Relaxed crystal structures

Zr4CN3 (R-3m), relaxed in OFR2:
{"group": "R-3m", "cell": {"a": 3.258, "c": 31.889}, "sites": [["Zr", "6c", 0, 0, 0.1257], ["Zr", "6c", 0, 0, 0.3749], ["C", "3a", 0, 0, 0], ["N", "3b", 0, 0, 0.5], ["N", "6c", 0, 0, 0.2485]]}
